Relaxed point defects in HgCd3Te4 (I-42m)

Each is one defect in a periodic cell, named by the atoms that it adds and removes. Nearby atoms may have rearranged, and its site needn't be the most stable one. Unless it was free, the lattice is the bulk crystal's, which may come from another functional.

Sb in place of one Te atom (Cd18Hg6SbTe23, charge +2, atomic moments summing to 0.5 μB), relaxed in r2SCAN+rVV10:
48
Lattice="3.2591 -9.7774 -6.5208 3.2591 9.7774 -6.5208 9.7774 -3.2591 6.5208" pbc="T T T"
Cd 6.526 -3.393 -9.759
Cd 9.807 -0.659 -9.835
Sb 8.717 1.937 -8.853
Te 4.912 -1.597 -8.287
Te 4.986 4.847 -8.205
Te 8.13 -4.98 -8.097
Te 11.507 -1.778 -8.031
Hg 9.775 -3.398 -6.487
Cd 6.588 6.411 -6.508
Cd 6.377 -6.423 -6.438
Cd 6.208 -0.358 -6.204
Te 4.771 7.978 -5.015
Te 4.843 -4.64 -4.919
Te 14.617 -1.666 -4.924
Te 8.253 -1.609 -4.877
Te 4.891 1.686 -4.916
Te 11.449 1.691 -4.897
Te 8.198 4.763 -4.935
Te 11.368 -4.978 -4.817
Te 7.585 -7.884 -4.256
Cd 3.226 -6.455 -3.504
Cd 12.945 -3.222 -3.28
Cd 9.815 0.117 -3.262
Cd 6.523 3.258 -3.257
Cd 9.767 6.358 -3.265
Cd 6.558 -3.173 -3.22
Cd 3.257 0.134 -3.226
Cd 9.701 -6.345 -3.021
Te 11.377 -8.08 -1.596
Te 4.812 -1.598 -1.619
Te 11.371 -1.585 -1.644
Te 1.61 1.682 -1.569
Te 8.164 1.689 -1.599
Te 11.412 4.799 -1.611
Te 8.185 -4.615 -1.45
Hg 6.861 -0.357 -0.289
Hg 6.58 -6.607 -0.16
Hg 12.95 -6.319 -0.071
Hg 13.052 0.027 -0.115
Cd 9.792 -9.725 0.021
Cd 9.808 3.241 0.1
Cd 9.844 -3.064 0.189
Te 11.432 1.558 1.628
Te 11.42 -4.791 1.711
Te 8.108 -1.574 1.832
Cd 9.841 -6.523 3.271
Cd 9.792 0.1 3.349
Hg 9.714 -3.243 6.449

Na in place of one Cd atom (Cd17Hg6NaTe24, charge +1), relaxed in r2SCAN+rVV10:
48
Lattice="3.2591 -9.7774 -6.5208 3.2591 9.7774 -6.5208 9.7774 -3.2591 6.5208" pbc="T T T"
Cd 6.368 3.074 -9.953
Cd 6.696 -3.18 -9.9
Te 5.51 -1.008 -8.459
Te 7.531 0.981 -8.41
Te 11.294 -1.585 -8.299
Te 4.903 4.778 -8.251
Te 8.132 -4.75 -8.056
Cd 6.539 -6.508 -6.569
Hg 9.948 -3.271 -6.494
Hg 3.242 3.394 -6.432
Na 6.448 -0.122 -5.776
Te 14.508 -1.559 -5.217
Te 4.953 8.023 -5.237
Te 8.112 -8.112 -4.855
Te 4.947 -4.998 -4.759
Te 11.511 -4.896 -4.816
Te 11.434 1.461 -4.814
Te 8.032 4.912 -4.838
Te 8.389 -1.853 -4.674
Te 4.745 1.846 -4.697
Cd 6.374 -9.876 -3.516
Cd 13.088 -3.088 -3.359
Cd 9.752 -6.447 -3.283
Cd 13.046 3.217 -3.253
Cd 6.553 -3.268 -3.18
Cd 3.246 0.082 -3.186
Cd 9.778 -0.086 -3.069
Cd 6.447 3.307 -3.088
Te 11.458 -8.072 -1.735
Te 4.945 -1.57 -1.668
Te 11.337 4.854 -1.736
Te 1.583 1.653 -1.573
Te 8.153 1.659 -1.584
Te 8.105 -4.968 -1.55
Te 11.529 -1.638 -1.523
Cd 9.654 -9.663 -0.29
Cd 3.373 -3.384 -0.265
Cd 9.782 -3.257 -0.054
Hg 12.947 6.456 -0.084
Cd 9.794 3.283 0.004
Hg 6.526 0.034 0.053
Hg 12.699 -6.917 0.457
Hg 6.815 -6.267 0.535
Te 8.186 -1.626 1.617
Te 11.389 -4.83 1.691
Te 11.399 1.756 1.707
Cd 6.49 -3.202 3.215
Cd 9.846 -0.017 3.227

Na in place of one Cd atom (Cd17Hg6NaTe24, charge +2, atomic moments summing to 0.6 μB), loosely relaxed in r2SCAN+rVV10:
48
Lattice="3.2591 -9.7774 -6.5208 3.2591 9.7774 -6.5208 9.7774 -3.2591 6.5208" pbc="T T T"
Cd 9.599 -0.068 -9.99
Cd 6.692 -3.149 -9.889
Cd 6.394 3.043 -9.919
Te 5.505 -1.014 -8.381
Te 11.311 -1.569 -8.304
Te 7.521 0.977 -8.297
Te 4.917 4.801 -8.271
Te 8.126 -4.764 -8.068
Cd 6.541 -6.511 -6.551
Hg 9.968 -3.288 -6.571
Hg 10.06 3.504 -5.978
Na 6.367 -0.198 -5.625
Te 14.531 -1.565 -5.198
Te 4.952 8.051 -5.217
Te 8.027 4.925 -4.85
Te 8.105 -8.123 -4.847
Te 4.942 -5.008 -4.754
Te 11.505 -4.891 -4.806
Te 11.439 1.461 -4.826
Te 4.664 1.92 -4.666
Te 8.453 -1.921 -4.64
Cd 13.118 -3.101 -3.352
Cd 9.744 -6.46 -3.282
Cd 13.034 3.223 -3.264
Cd 6.547 -3.302 -3.164
Cd 3.226 0.059 -3.177
Cd 9.792 -0.062 -3.074
Cd 6.479 3.317 -3.102
Te 11.468 -8.074 -1.74
Te 4.954 -1.566 -1.675
Te 11.335 4.864 -1.747
Te 1.585 1.658 -1.569
Te 8.145 1.651 -1.581
Te 8.114 -4.977 -1.537
Te 11.52 -1.658 -1.533
Cd 9.68 -9.673 -0.274
Cd 3.357 -3.358 -0.254
Hg 12.942 6.448 -0.09
Cd 9.776 -3.26 -0.038
Hg 12.997 0.164 -0.006
Cd 9.797 3.291 -0.016
Hg 6.517 0.031 0.067
Hg 12.7 -6.928 0.453
Te 8.188 -1.62 1.615
Te 11.394 -4.835 1.683
Te 11.411 1.764 1.71
Cd 6.487 -3.198 3.204
Cd 9.849 -0.02 3.224

Na in place of one Cd atom (Cd17Hg6NaTe24, atomic moments summing to 0.6 μB), relaxed in r2SCAN+rVV10:
48
Lattice="3.2591 -9.7774 -6.5208 3.2591 9.7774 -6.5208 9.7774 -3.2591 6.5208" pbc="T T T"
Cd 6.493 -3.235 -9.788
Na 6.492 3.253 -9.74
Te 8.159 -4.884 -8.217
Te 11.381 -1.65 -8.194
Te 4.874 -1.575 -8.188
Te 8.204 1.534 -8.069
Te 4.801 4.986 -8.043
Cd 13.019 -0.05 -6.567
Cd 6.529 -6.467 -6.544
Hg 3.344 -3.286 -6.533
Hg 9.756 -3.27 -6.536
Cd 6.524 -0.039 -6.489
Hg 9.799 3.207 -6.534
Te 8.129 -8.15 -4.915
Te 4.938 -4.878 -4.908
Te 11.35 -4.94 -4.897
Te 14.599 -1.671 -4.933
Te 8.183 -1.632 -4.857
Te 4.882 1.612 -4.886
Te 11.454 1.604 -4.874
Te 8.154 4.884 -4.918
Te 4.844 8.187 -4.901
Cd 6.501 -9.771 -3.295
Cd 6.532 -3.284 -3.284
Cd 12.982 -3.269 -3.328
Cd 6.533 3.25 -3.297
Cd 9.734 -6.562 -3.24
Cd 3.25 -0.016 -3.25
Cd 9.807 0.007 -3.244
Te 11.372 4.866 -1.658
Te 11.391 -8.145 -1.609
Te 8.151 -4.891 -1.616
Te 4.893 -1.651 -1.643
Te 11.407 -1.647 -1.62
Te 1.644 1.64 -1.631
Te 8.147 1.627 -1.647
Cd 9.785 -3.28 0.017
Cd 3.252 -3.222 0.02
Hg 6.509 -0.016 -0.011
Hg 13.017 0.008 0.019
Cd 9.761 3.246 0.003
Te 11.435 -4.902 1.617
Te 8.159 -1.633 1.63
Te 11.363 1.631 1.666
Cd 9.798 -6.504 3.235
Cd 6.51 -3.263 3.224
Cd 9.743 -0.008 3.299
Hg 9.718 -3.234 6.461

Na in place of one Cd atom (Cd47Hg16NaTe64, charge -1), relaxed in r2SCAN+rVV10:
128
Lattice="13.0366 13.0366 0 -13.0366 13.0366 0 0 13.0366 13.0415" pbc="T T T"
Cd -3.25 3.262 0.003
Hg -6.517 6.528 -0.001
Cd -9.782 9.788 0.004
Cd 3.26 9.777 -0.001
Hg 0.012 19.566 0
Hg 0 26.084 0.022
Te 1.634 4.904 1.607
Te 4.88 8.147 1.641
Te -1.641 8.151 1.634
Te -4.887 11.394 1.632
Te 1.634 11.407 1.629
Te 8.128 11.399 1.606
Te -8.133 14.674 1.61
Te -1.629 14.668 1.632
Te 4.89 14.68 1.637
Te 11.395 14.679 1.641
Te -4.885 17.919 1.634
Te 1.642 17.924 1.631
Te 8.153 17.924 1.631
Te -1.639 21.17 1.611
Te 4.883 21.19 1.634
Te 1.637 24.435 1.637
Cd 9.76 13.009 3.241
Cd -9.769 13.074 3.246
Cd -12.999 16.306 3.25
Cd -0.04 22.815 3.246
Cd 0.004 9.775 3.253
Cd -3.263 13.038 3.252
Cd 3.268 13.04 3.255
Cd -6.522 16.298 3.262
Cd 0.002 16.305 3.253
Cd 6.534 16.295 3.271
Cd -9.776 19.546 3.264
Cd 9.785 19.549 3.267
Cd -3.262 19.562 3.26
Cd 3.252 19.57 3.268
Cd -6.515 22.813 3.26
Cd 6.509 22.823 3.267
Te -1.659 24.428 4.816
Te 1.664 27.735 4.826
Te 1.626 8.139 4.888
Te -1.622 11.41 4.88
Te 4.904 11.417 4.887
Te -4.896 14.654 4.888
Te 1.63 14.665 4.881
Te 8.165 14.674 4.881
Te -8.122 17.944 4.891
Te -1.62 17.936 4.885
Te 4.895 17.933 4.876
Te 11.413 17.92 4.876
Te -4.908 21.163 4.891
Te 1.627 21.197 4.877
Te 8.146 21.18 4.878
Te 4.879 24.44 4.875
Hg -3.262 9.779 6.519
Hg 3.266 9.781 6.518
Cd 0.002 13.041 6.517
Hg -9.787 16.28 6.472
Hg -3.264 16.307 6.517
Hg 3.265 16.31 6.52
Cd -6.517 19.558 6.525
Cd -0.004 19.59 6.52
Cd 6.522 19.557 6.513
Hg -3.245 22.847 6.453
Cd -6.484 26.081 6.518
Na 0 26.081 6.529
Cd 6.49 26.072 6.515
Cd 0.008 32.567 6.522
Hg 3.229 22.842 6.561
Hg -3.218 29.319 6.568
Te 4.9 14.66 8.147
Te 1.619 17.938 8.15
Te 8.132 17.945 8.139
Te 4.907 21.163 8.133
Te 11.417 21.174 8.149
Te 1.627 11.413 8.157
Te -1.625 14.663 8.153
Te -4.89 17.935 8.161
Te -8.14 21.182 8.158
Te -1.633 21.207 8.15
Te -4.878 24.441 8.158
Te 1.666 24.421 8.224
Te 8.137 24.45 8.15
Te -1.655 27.738 8.23
Te 4.886 27.705 8.16
Te 1.639 30.951 8.16
Cd -3.263 13.038 9.781
Cd -6.522 16.295 9.772
Cd 0.001 16.306 9.783
Cd 6.531 16.304 9.769
Cd -9.779 19.549 9.771
Cd 9.777 19.548 9.77
Cd -3.245 19.577 9.766
Cd 3.266 19.565 9.769
Cd -13.035 22.811 9.783
Cd -6.505 22.826 9.77
Cd 0.037 22.81 9.785
Cd 6.51 22.807 9.767
Cd 3.284 26.042 9.797
Cd -9.767 26.078 9.783
Cd -3.268 26.104 9.793
Cd -0.023 29.352 9.797
Te 1.634 14.668 11.403
Te -1.638 17.928 11.403
Te 4.888 17.92 11.394
Te -4.882 21.189 11.404
Te 1.638 21.169 11.42
Te 8.154 21.186 11.391
Te -8.147 24.432 11.406
Te -1.633 24.432 11.399
Te 4.916 24.432 11.432
Te 11.408 24.442 11.407
Te -4.903 27.709 11.424
Te 1.651 27.713 11.398
Te 8.156 27.715 11.404
Te -1.631 30.982 11.431
Te 4.891 30.959 11.406
Te 1.645 34.223 11.403
Cd 3.262 16.302 13.034
Hg -0.006 19.564 13.038
Hg 6.518 19.561 13.036
Cd -3.252 22.823 13.033
Cd 9.775 22.814 13.031
Hg -6.517 26.071 13.04
Hg 0.004 26.082 13.013
Hg 6.52 26.094 13.04
Cd -3.257 29.335 13.039
Cd 3.259 29.332 13.035

One Cd vacancy (Cd23Hg8Te32), relaxed in r2SCAN+rVV10:
63
Lattice="-13.0366 0 0 0 -13.0366 0 19.5549 19.5549 13.0415" pbc="T T T"
Cd -9.782 -9.782 0.062
Hg 0 -6.518 0.119
Cd -3.255 -3.255 0.062
Hg -6.518 0 0.119
Te 1.673 -1.673 1.396
Te -1.673 1.673 1.396
Te -4.908 -8.128 1.63
Te -8.128 -4.908 1.63
Te 1.594 -8.225 1.742
Te -1.594 -4.812 1.742
Te -4.812 -1.594 1.742
Te -8.225 1.594 1.742
Cd 0.088 -3.065 3.242
Cd 3.065 -0.088 3.242
Cd -3.065 0.088 3.242
Cd -0.088 3.065 3.242
Cd -3.195 -6.58 3.265
Cd 3.195 -6.456 3.265
Cd -6.58 -3.195 3.265
Cd -6.456 3.195 3.265
Te -4.885 -4.885 4.83
Te 4.885 4.885 4.83
Te 1.666 -4.764 4.895
Te 4.764 -1.666 4.895
Te -0.993 -0.993 4.893
Te 0.993 0.993 4.893
Te -4.764 1.666 4.895
Te -1.666 4.764 4.895
Cd 6.518 0 6.284
Cd 0 6.518 6.284
Cd 6.518 6.518 6.467
Hg 9.871 3.166 6.829
Hg 3.166 9.871 6.829
Hg 3.598 3.598 6.945
Hg 9.439 9.439 6.945
Te 11.615 1.422 8.036
Te 1.422 11.615 8.036
Te 4.936 1.517 8.139
Te 1.517 4.936 8.139
Te 11.519 8.101 8.139
Te 8.101 11.519 8.139
Te 8.125 4.912 8.179
Te 4.912 8.125 8.179
Cd 12.963 3.144 9.741
Cd 13.111 9.892 9.741
Cd 3.144 12.963 9.741
Cd 9.892 13.111 9.741
Cd 6.531 3.205 9.789
Cd 3.205 6.531 9.789
Cd 9.832 6.505 9.789
Cd 6.505 9.832 9.789
Te 4.837 4.837 11.354
Te 11.485 4.89 11.4
Te 14.589 8.147 11.4
Te 8.199 8.199 11.354
Te 11.371 11.371 11.421
Te 4.89 11.485 11.4
Te 8.147 14.589 11.4
Te 14.702 14.702 11.421
Hg 6.518 6.518 12.89
Cd 16.208 9.865 12.925
Cd 9.865 16.208 12.925
Hg 13.037 13.037 12.967

One Te vacancy (Cd24Hg8Te31), relaxed in r2SCAN+rVV10:
63
Lattice="-13.0366 0 0 0 -13.0366 0 19.5549 19.5549 13.0415" pbc="T T T"
Hg -6.499 -13.016 0.01
Cd -3.223 -9.788 0.033
Hg -13.016 -6.499 0.01
Hg -6.464 -6.464 0.049
Cd -9.788 -3.223 0.033
Cd -3.245 -3.245 0.023
Te -4.835 -8.132 1.669
Te 1.738 -8.077 1.658
Te -1.596 -4.853 1.671
Te -8.132 -4.835 1.669
Te -4.853 -1.596 1.671
Te 1.636 -1.546 1.685
Te -1.546 1.636 1.685
Te -8.077 1.738 1.658
Cd 3.46 -0.04 3.177
Cd -0.04 3.46 3.177
Cd -3.197 -6.507 3.307
Cd 0.064 -3.256 3.303
Cd -6.507 -3.197 3.307
Cd -3.256 0.064 3.303
Cd 3.444 -6.532 3.384
Cd -6.532 3.444 3.384
Te -4.93 -4.93 4.909
Te 1.628 -4.941 4.901
Te -1.635 -1.635 4.898
Te -4.941 1.628 4.901
Te 4.912 -1.574 4.991
Hg 2.246 2.246 4.96
Te -1.574 4.912 4.991
Te 4.705 4.705 5.073
Hg 9.698 3.254 6.505
Cd 6.42 6.42 6.485
Hg 3.254 9.698 6.505
Hg 9.725 9.725 6.548
Cd 6.476 0.119 6.712
Cd 0.119 6.476 6.712
Cd -0.301 -0.301 6.922
Te 4.679 1.827 7.947
Te 1.827 4.679 7.947
Te 11.426 1.744 8.222
Te 8.136 4.909 8.177
Te 4.909 8.136 8.177
Te 11.458 8.183 8.188
Te 1.744 11.426 8.222
Te 8.183 11.458 8.188
Cd 6.414 3.189 9.666
Cd 3.189 6.414 9.666
Cd 13.193 3.422 9.769
Cd 9.812 6.525 9.776
Cd 6.525 9.812 9.776
Cd 13.099 9.805 9.842
Cd 9.805 13.099 9.842
Cd 3.422 13.193 9.769
Te 4.88 4.88 11.386
Te 11.426 4.898 11.429
Te 14.735 8.122 11.411
Te 8.176 8.176 11.393
Te 4.898 11.426 11.429
Te 11.447 11.447 11.445
Te 8.122 14.735 11.411
Te 14.696 14.696 11.418
Hg 6.518 6.518 12.954
Cd 9.791 9.791 13.029
